Relaxed structures from a DFT study of the reaction SiCl2(g) → SiCl2* (addition to dangling bonds; the Si atom bridges the two sites) at an atom of a step's edge and the lower terrace's nearest (bare Si and bare C) on otherwise H-covered 4H-SiC(000-1) with bilayer steps

They can include metastable forms and reference structures, such as a clean host or a free molecule. Learned potentials proposed many of the starting structures, and made any amorphous part.

A slab (C80H70Si80), relaxed in r2SCAN+rVV10 with the first 96 atoms held:
230
Lattice="12.2996 0 0 0 21.3035 0 0 0 25" pbc="T T F"
H 0 0 6
H 3.075 0 6
H 6.15 0 6
H 9.225 0 6
H 1.537 2.663 6
H 4.612 2.663 6
H 7.687 2.663 6
H 10.762 2.663 6
H 0 5.326 6
H 3.075 5.326 6
H 6.15 5.326 6
H 9.225 5.326 6
H 1.537 7.989 6
H 4.612 7.989 6
H 7.687 7.989 6
H 10.762 7.989 6
H 0 10.652 6
H 3.075 10.652 6
H 6.15 10.652 6
H 9.225 10.652 6
H 1.537 13.315 6
H 4.612 13.315 6
H 7.687 13.315 6
H 10.762 13.315 6
H 0 15.978 6
H 3.075 15.978 6
H 6.15 15.978 6
H 9.225 15.978 6
H 1.537 18.641 6
H 4.612 18.641 6
H 7.687 18.641 6
H 10.762 18.641 6
Si 0 0 7.49
Si 3.075 0 7.49
Si 6.15 0 7.49
Si 9.225 0 7.49
Si 1.537 2.663 7.49
Si 4.612 2.663 7.49
Si 7.687 2.663 7.49
Si 10.762 2.663 7.49
Si 0 5.326 7.49
Si 3.075 5.326 7.49
Si 6.15 5.326 7.49
Si 9.225 5.326 7.49
Si 1.537 7.989 7.49
Si 4.612 7.989 7.49
Si 7.687 7.989 7.49
Si 10.762 7.989 7.49
Si 0 10.652 7.49
Si 3.075 10.652 7.49
Si 6.15 10.652 7.49
Si 9.225 10.652 7.49
Si 1.537 13.315 7.49
Si 4.612 13.315 7.49
Si 7.687 13.315 7.49
Si 10.762 13.315 7.49
Si 0 15.978 7.49
Si 3.075 15.978 7.49
Si 6.15 15.978 7.49
Si 9.225 15.978 7.49
Si 1.537 18.641 7.49
Si 4.612 18.641 7.49
Si 7.687 18.641 7.49
Si 10.762 18.641 7.49
C 0 1.775 8.117
C 3.075 1.775 8.117
C 6.15 1.775 8.117
C 9.225 1.775 8.117
C 1.537 4.438 8.117
C 4.612 4.438 8.117
C 7.687 4.438 8.117
C 10.762 4.438 8.117
C 0 7.101 8.117
C 3.075 7.101 8.117
C 6.15 7.101 8.117
C 9.225 7.101 8.117
C 1.537 9.764 8.117
C 4.612 9.764 8.117
C 7.687 9.764 8.117
C 10.762 9.764 8.117
C 0 12.427 8.117
C 3.075 12.427 8.117
C 6.15 12.427 8.117
C 9.225 12.427 8.117
C 1.537 15.09 8.117
C 4.612 15.09 8.117
C 7.687 15.09 8.117
C 10.762 15.09 8.117
C 0 17.753 8.117
C 3.075 17.753 8.117
C 6.15 17.753 8.117
C 9.225 17.753 8.117
C 1.537 20.416 8.117
C 4.612 20.416 8.117
C 7.687 20.416 8.117
C 10.762 20.416 8.117
Si 0 1.779 10.002
Si 3.075 1.78 10.003
Si 6.15 1.78 10.003
Si 9.224 1.78 10.002
Si 1.539 4.442 9.999
Si 4.614 4.442 10.017
Si 7.686 4.444 10
Si 10.762 4.441 9.998
Si 0 7.103 9.999
Si 3.069 7.109 10.014
Si 6.157 7.111 10.013
Si 9.227 7.103 9.998
Si 1.535 9.762 9.999
Si 4.606 9.764 9.993
Si 7.693 9.766 9.994
Si 10.762 9.76 9.999
Si -0.001 12.422 9.999
Si 3.072 12.422 9.999
Si 6.149 12.42 9.998
Si 9.225 12.422 9.999
Si 1.536 15.088 10.008
Si 4.612 15.087 10.008
Si 7.686 15.087 10.008
Si 10.761 15.088 10.008
Si -0.001 17.746 10.014
Si 3.075 17.746 10.014
Si 6.149 17.746 10.014
Si 9.224 17.746 10.014
Si 1.538 20.422 9.986
Si 4.612 20.422 9.986
Si 7.687 20.422 9.986
Si 10.762 20.422 9.986
C 4.617 6.23 10.473
C 1.538 0.889 10.59
C 4.613 0.889 10.59
C 7.687 0.888 10.59
C 10.762 0.889 10.59
C 0 3.555 10.591
C 3.073 3.555 10.597
C 6.153 3.554 10.597
C 9.225 3.556 10.591
C 1.534 6.216 10.587
C 7.692 6.22 10.586
C 10.763 6.216 10.582
C 3.071 8.879 10.633
C 6.152 8.891 10.61
C 9.224 8.874 10.631
C 12.298 8.873 10.632
C 1.535 11.533 10.631
C 4.61 11.532 10.631
C 7.688 11.532 10.632
C 10.761 11.532 10.631
C -0.001 14.193 10.629
C 3.074 14.193 10.629
C 6.149 14.191 10.629
C 9.224 14.193 10.629
C 0 19.536 10.568
C 3.075 19.536 10.568
C 6.15 19.536 10.568
C 9.224 19.536 10.568
C 1.537 16.865 10.664
C 4.612 16.864 10.664
C 7.686 16.864 10.664
C 10.761 16.865 10.664
H 1.537 0.884 11.692
H 4.613 0.884 11.692
H 7.687 0.883 11.692
H 10.762 0.884 11.692
H 0 3.559 11.692
H 3.066 3.555 11.698
H 6.159 3.555 11.698
H 9.225 3.559 11.692
H 1.529 6.197 11.686
H 7.688 6.207 11.686
H 10.763 6.199 11.681
H 0 19.583 11.662
H 3.075 19.583 11.662
H 6.15 19.583 11.662
H 9.225 19.583 11.662
Si 3.065 8.852 12.512
Si 6.132 8.873 12.476
Si 9.228 8.854 12.51
Si 12.296 8.864 12.512
Si 1.534 11.51 12.521
Si 4.608 11.509 12.518
Si 7.681 11.503 12.519
Si 10.76 11.511 12.521
Si 3.073 14.168 12.517
Si 6.148 14.165 12.517
Si 9.221 14.165 12.517
Si 12.297 14.168 12.517
Si 1.536 16.838 12.565
Si 4.611 16.836 12.565
Si 7.685 16.836 12.565
Si 10.76 16.836 12.565
H 3.064 7.447 13.021
H 9.243 7.452 13.03
H 12.295 7.462 13.036
C 1.533 9.731 13.122
C 4.601 9.719 13.125
C 7.68 9.705 13.123
C 10.758 9.731 13.121
C 3.072 12.391 13.118
C 6.146 12.385 13.118
C 9.219 12.386 13.119
C 12.297 12.393 13.117
C 1.536 15.044 13.115
C 4.611 15.042 13.116
C 7.684 15.042 13.116
C 10.759 15.042 13.116
C 3.074 17.594 13.314
C 6.148 17.593 13.315
C 9.223 17.593 13.315
C 12.297 17.593 13.314
H 3.075 18.684 13.302
H 6.149 18.684 13.301
H 9.221 18.683 13.302
H 12.296 18.684 13.302
H 1.532 9.732 14.221
H 4.614 9.724 14.223
H 7.673 9.711 14.222
H 10.759 9.733 14.22
H 3.072 12.4 14.219
H 6.146 12.397 14.219
H 9.222 12.396 14.22
H 12.297 12.402 14.218
H 1.536 15.034 14.216
H 4.611 15.032 14.216
H 7.685 15.031 14.217
H 10.76 15.032 14.217
H 3.074 17.293 14.371
H 6.148 17.293 14.371
H 9.223 17.293 14.371
H 12.298 17.293 14.371

A slab (C80Cl2H70Si81), relaxed in r2SCAN+rVV10 with the first 96 atoms held:
233
Lattice="12.2996 0 0 0 21.3035 0 0 0 25" pbc="T T F"
H 0 0 6
H 3.075 0 6
H 6.15 0 6
H 9.225 0 6
H 1.537 2.663 6
H 4.612 2.663 6
H 7.687 2.663 6
H 10.762 2.663 6
H 0 5.326 6
H 3.075 5.326 6
H 6.15 5.326 6
H 9.225 5.326 6
H 1.537 7.989 6
H 4.612 7.989 6
H 7.687 7.989 6
H 10.762 7.989 6
H 0 10.652 6
H 3.075 10.652 6
H 6.15 10.652 6
H 9.225 10.652 6
H 1.537 13.315 6
H 4.612 13.315 6
H 7.687 13.315 6
H 10.762 13.315 6
H 0 15.978 6
H 3.075 15.978 6
H 6.15 15.978 6
H 9.225 15.978 6
H 1.537 18.641 6
H 4.612 18.641 6
H 7.687 18.641 6
H 10.762 18.641 6
Si 0 0 7.49
Si 3.075 0 7.49
Si 6.15 0 7.49
Si 9.225 0 7.49
Si 1.537 2.663 7.49
Si 4.612 2.663 7.49
Si 7.687 2.663 7.49
Si 10.762 2.663 7.49
Si 0 5.326 7.49
Si 3.075 5.326 7.49
Si 6.15 5.326 7.49
Si 9.225 5.326 7.49
Si 1.537 7.989 7.49
Si 4.612 7.989 7.49
Si 7.687 7.989 7.49
Si 10.762 7.989 7.49
Si 0 10.652 7.49
Si 3.075 10.652 7.49
Si 6.15 10.652 7.49
Si 9.225 10.652 7.49
Si 1.537 13.315 7.49
Si 4.612 13.315 7.49
Si 7.687 13.315 7.49
Si 10.762 13.315 7.49
Si 0 15.978 7.49
Si 3.075 15.978 7.49
Si 6.15 15.978 7.49
Si 9.225 15.978 7.49
Si 1.537 18.641 7.49
Si 4.612 18.641 7.49
Si 7.687 18.641 7.49
Si 10.762 18.641 7.49
C 0 1.775 8.117
C 3.075 1.775 8.117
C 6.15 1.775 8.117
C 9.225 1.775 8.117
C 1.537 4.438 8.117
C 4.612 4.438 8.117
C 7.687 4.438 8.117
C 10.762 4.438 8.117
C 0 7.101 8.117
C 3.075 7.101 8.117
C 6.15 7.101 8.117
C 9.225 7.101 8.117
C 1.537 9.764 8.117
C 4.612 9.764 8.117
C 7.687 9.764 8.117
C 10.762 9.764 8.117
C 0 12.427 8.117
C 3.075 12.427 8.117
C 6.15 12.427 8.117
C 9.225 12.427 8.117
C 1.537 15.09 8.117
C 4.612 15.09 8.117
C 7.687 15.09 8.117
C 10.762 15.09 8.117
C 0 17.753 8.117
C 3.075 17.753 8.117
C 6.15 17.753 8.117
C 9.225 17.753 8.117
C 1.537 20.416 8.117
C 4.612 20.416 8.117
C 7.687 20.416 8.117
C 10.762 20.416 8.117
Si 0.002 1.78 10.003
Si 3.079 1.781 10.002
Si 6.153 1.774 9.995
Si 9.226 1.781 10.004
Si 1.545 4.44 9.999
Si 4.627 4.437 10.026
Si 7.695 4.441 9.996
Si 10.767 4.441 9.999
Si 0.012 7.103 10.001
Si 3.102 7.103 10.043
Si 6.173 7.112 9.975
Si 9.243 7.108 9.98
Si 1.523 9.767 9.992
Si 4.6 9.774 9.988
Si 7.678 9.758 9.999
Si 10.753 9.759 10
Si 3.064 12.427 9.997
Si 6.141 12.42 10
Si 9.213 12.415 10.002
Si 12.287 12.424 9.998
Si 1.529 15.09 10.008
Si 4.606 15.089 10.008
Si 7.68 15.086 10.009
Si 10.753 15.086 10.009
Si 3.071 17.747 10.015
Si 6.146 17.746 10.015
Si 9.22 17.745 10.015
Si 12.294 17.746 10.015
Si 1.537 20.423 9.987
Si 4.612 20.422 9.987
Si 7.688 20.422 9.987
Si 10.762 20.423 9.987
C 7.713 6.233 10.537
C 1.54 0.891 10.59
C 4.615 0.889 10.589
C 7.689 0.887 10.589
C 10.764 0.89 10.591
C 6.162 3.542 10.578
C 0.006 3.557 10.591
C 3.081 3.557 10.592
C 9.23 3.557 10.593
C 1.555 6.216 10.592
C 10.774 6.218 10.579
C 3.066 8.893 10.614
C 6.128 8.877 10.61
C 9.215 8.87 10.627
C 12.292 8.875 10.63
C 1.525 11.538 10.628
C 4.6 11.539 10.629
C 7.672 11.521 10.637
C 10.751 11.529 10.631
C 3.065 14.197 10.628
C 6.142 14.191 10.63
C 9.214 14.186 10.631
C 12.289 14.194 10.628
C -0.001 19.537 10.568
C 3.074 19.536 10.568
C 6.149 19.535 10.568
C 9.224 19.535 10.568
C 4.683 6.212 10.726
C 1.531 16.867 10.664
C 4.607 16.865 10.664
C 7.682 16.862 10.665
C 10.755 16.862 10.665
H 7.775 6.232 11.628
H 1.541 0.886 11.692
H 4.618 0.889 11.69
H 7.683 0.887 11.691
H 10.763 0.885 11.692
H 6.169 3.518 11.675
H 0.006 3.561 11.693
H 3.072 3.561 11.693
H 9.221 3.564 11.694
H 1.54 6.183 11.691
H 10.763 6.203 11.678
H -0.001 19.584 11.662
H 3.074 19.584 11.662
H 6.149 19.583 11.662
H 9.224 19.583 11.662
Si 6.008 8.783 12.486
Si 9.192 8.82 12.507
Si 3.012 8.943 12.484
Si 12.266 8.869 12.512
Si 1.501 11.539 12.517
Si 4.583 11.531 12.519
Si 7.637 11.454 12.527
Si 10.731 11.501 12.522
Si 9.196 14.147 12.521
Si 3.054 14.18 12.516
Si 6.136 14.163 12.518
Si 12.274 14.174 12.517
Si 5.147 6.408 12.566
Si 1.521 16.843 12.565
Si 4.601 16.838 12.565
Si 7.674 16.833 12.566
Si 10.742 16.831 12.566
H 9.249 7.413 13.003
H 12.297 7.47 13.038
H 2.98 7.551 12.961
C 7.599 9.611 13.122
C 10.715 9.719 13.119
C 1.48 9.772 13.117
C 4.551 9.765 13.116
C 3.044 12.409 13.114
C 6.126 12.383 13.121
C 9.178 12.353 13.121
C 12.26 12.402 13.117
C 4.598 15.043 13.115
C 7.669 15.038 13.118
C 10.732 15.034 13.117
C 1.514 15.05 13.114
C 3.062 17.595 13.314
C 6.138 17.593 13.315
C 9.209 17.592 13.316
C 12.28 17.59 13.315
H 3.064 18.685 13.303
H 6.141 18.683 13.302
H 9.206 18.682 13.301
H 12.266 18.681 13.303
Cl 6.726 5.264 13.449
Cl 3.698 5.461 13.784
H 7.615 9.628 14.221
H 4.553 9.746 14.215
H 10.726 9.719 14.218
H 1.508 9.759 14.215
H 3.048 12.416 14.215
H 6.121 12.393 14.221
H 9.193 12.369 14.222
H 12.271 12.409 14.217
H 1.518 15.039 14.215
H 4.597 15.033 14.215
H 7.669 15.028 14.219
H 10.74 15.026 14.217
H 3.062 17.294 14.37
H 6.139 17.293 14.371
H 9.21 17.293 14.372
H 12.285 17.29 14.371
